Relaxed surfaces of LiBi (Fm-3m)

Miller indices refer to the conventional cell with roughly a = 5.9 Å. A slab's termination, or an adsorbate's site, needn't be the most stable one. Unless it was free, the lattice is the bulk crystal's, which may come from another functional.

A (111) slab (10 Bi and 10 Li atoms), relaxed in r2SCAN+rVV10 with the first 10 atoms held:
20
Lattice="4.0472 0 0 0 7.01 0 0 0 30.9828" pbc="T T F"
Bi 0 0 12.187
Bi 2.024 3.505 12.187
Li 2.024 1.168 13.839
Li 0 4.673 13.839
Bi 0 2.337 15.491
Bi 2.024 5.842 15.491
Li 0 0 17.144
Li 2.024 3.505 17.144
Bi 2.024 1.168 18.796
Bi 0 4.673 18.796
Li 0 6.952 7.453
Bi 2.024 1.903 7.976
Li 0 1.93 10.066
Li 2.024 6.993 10.082
Bi 0 4.697 10.175
Bi 0 6.986 20.808
Li 0 2.743 20.917
Li 2.024 4.69 20.901
Bi 2.024 2.77 23.007
Li 0 4.732 23.53

A (111) slab (5 Bi and 5 Li atoms), relaxed in r2SCAN+rVV10 with the first 4 atoms held:
10
Lattice="4.0472 0 0 -2.0236 3.505 0 0 0 29.3305" pbc="T T F"
Li 0 2.337 12.187
Bi 0 0 13.839
Li 2.024 1.168 15.491
Bi 0 2.337 17.144
Bi 0 2.337 7.783
Li 0 0 9.072
Bi 2.024 1.168 10.285
Li 0 0 19.165
Bi 2.024 1.168 21.036
Li 0 2.337 22.684
